Relaxed crystal structures

CsHgSb (P-6m2), relaxed in r2SCAN+rVV10:
{"group": "P-6m2", "cell": {"a": 4.848, "c": 5.806}, "sites": [["Cs", "1a", 0, 0, 0], ["Hg", "1d", "1/3", "2/3", 0.5], ["Sb", "1f", "2/3", "1/3", 0.5]]}

CsCdSb (Cmcm), relaxed in r2SCAN+rVV10:
{"group": "Cmcm", "cell": {"a": 4.837, "b": 18.035, "c": 4.999}, "sites": [["Cs", "4c", 0, 0.0805, 0.25], ["Cd", "4c", 0, 0.7495, 0.25], ["Sb", "4c", 0, 0.343, 0.25]]}

CsCdSb (I41md), relaxed in r2SCAN+rVV10:
{"group": "I4_1md", "cell": {"a": 5.156, "c": 16.978}, "sites": [["Cs", "4a", 0, 0, 0], ["Cd", "4a", 0, 0, 0.5857], ["Sb", "4a", 0, 0, 0.417]]}
